Relaxed structures from a DFT study of the reaction SiH2Cl2* → SiH2Cl* + Cl* on Si-terminated NbSi2(10-12) precovered with 5.2 I per nm²

They can include metastable forms and reference structures, such as a clean host or a free molecule. Learned potentials proposed many of the starting structures, and made any amorphous part.

A slab (I8Nb27Si60), relaxed in rev-vdW-DF2 with the first 45 atoms held:
95
Lattice="14.3393 0 0 -4.658 10.7008 0 0 0 25" pbc="T T F"
Si 10.837 1.617 6
Si 6.56 2.243 6.037
Si -0.275 5.184 6
Si 9.787 5.81 6.037
Si 2.952 8.751 6
Si -1.325 9.377 6.037
Si 13.782 0.504 6.487
Si 2.67 4.071 6.487
Si 5.897 7.638 6.487
Nb 8.364 0.541 6.881
Si 4.105 1.081 6.863
Nb 11.592 4.108 6.881
Si 7.332 4.648 6.863
Nb 0.479 7.674 6.881
Si 10.559 8.215 6.863
Nb 0.284 2.986 7.313
Nb 3.511 6.553 7.313
Nb 6.738 10.12 7.313
Nb 1.702 0.082 7.744
Nb 4.929 3.648 7.744
Nb 8.156 7.215 7.744
Si 9.119 3.031 7.763
Si -1.993 6.598 7.763
Si 1.234 10.165 7.763
Si 12.238 1.901 8.138
Si 1.126 5.468 8.138
Si 4.353 9.035 8.138
Si 6.803 2.023 8.588
Si 2.526 2.649 8.626
Si 10.03 5.59 8.588
Si 5.753 6.216 8.626
Si -1.082 9.157 8.588
Si 8.981 9.783 8.626
Si 9.748 0.911 9.076
Si -1.364 4.478 9.076
Si 1.863 8.045 9.076
Nb 4.331 0.947 9.47
Si 0.071 1.487 9.451
Nb 7.558 4.514 9.47
Si 3.298 5.054 9.451
Nb 10.785 8.081 9.47
Si 6.525 8.621 9.451
Nb 10.589 3.393 9.901
Nb -0.523 6.96 9.901
Nb 2.704 10.526 9.901
Nb 12.015 0.506 10.285
Si 5.095 3.434 10.323
Nb 0.9 4.069 10.288
Si 8.325 7 10.322
Nb 4.123 7.628 10.281
Si -2.792 10.567 10.326
Si 8.225 2.292 10.707
Si 11.451 5.866 10.704
Si 0.336 9.431 10.706
Si 12.838 3.072 11.149
Si 1.725 6.635 11.147
Si 4.946 10.182 11.123
Si 2.688 2.411 11.241
Si 5.913 5.978 11.239
Si 9.14 9.543 11.236
Si 5.725 1.311 11.743
Si 8.966 4.876 11.744
Si -2.15 8.444 11.749
Nb 0.275 1.388 11.992
Nb 3.503 4.955 11.993
Nb 6.732 8.514 11.999
Si 10.487 1.863 12.184
Si -0.64 5.425 12.176
Si 2.596 8.995 12.182
Nb 3.347 0.206 12.442
Nb 6.578 3.775 12.438
Nb 9.806 7.339 12.435
Nb 11.234 4.383 12.84
Nb 0.119 7.946 12.841
Si 12.299 0.379 12.907
Nb 7.985 0.831 12.866
Si 1.163 3.933 12.909
Si 4.368 7.455 12.91
Si 4.216 2.761 13.112
Si 7.456 6.314 13.1
Si -3.677 9.886 13.111
Si 8.914 3.13 13.517
Si -2.204 6.686 13.514
Si 5.296 10.033 13.527
Si 1.02 10.239 13.515
Si -1.082 2.92 13.736
Si 2.092 6.429 13.735
I 3.155 1.525 15.111
I 6.403 5.085 15.119
I 9.584 8.639 15.126
I 6.901 0.467 15.588
I 10.174 4.036 15.562
I -0.96 7.595 15.559
I -0.669 2.265 16.168
I 2.542 5.812 16.173
